Relaxed crystal structures

MgGeP2 (I-42d), relaxed in HSEsol:
{"group": "I-42d", "cell": {"a": 5.74, "c": 10.501}, "sites": [["Mg", "4a", 0, 0, 0], ["Ge", "4b", 0, 0, 0.5], ["P", "8d", 0.2813, 0.25, 0.125]]}
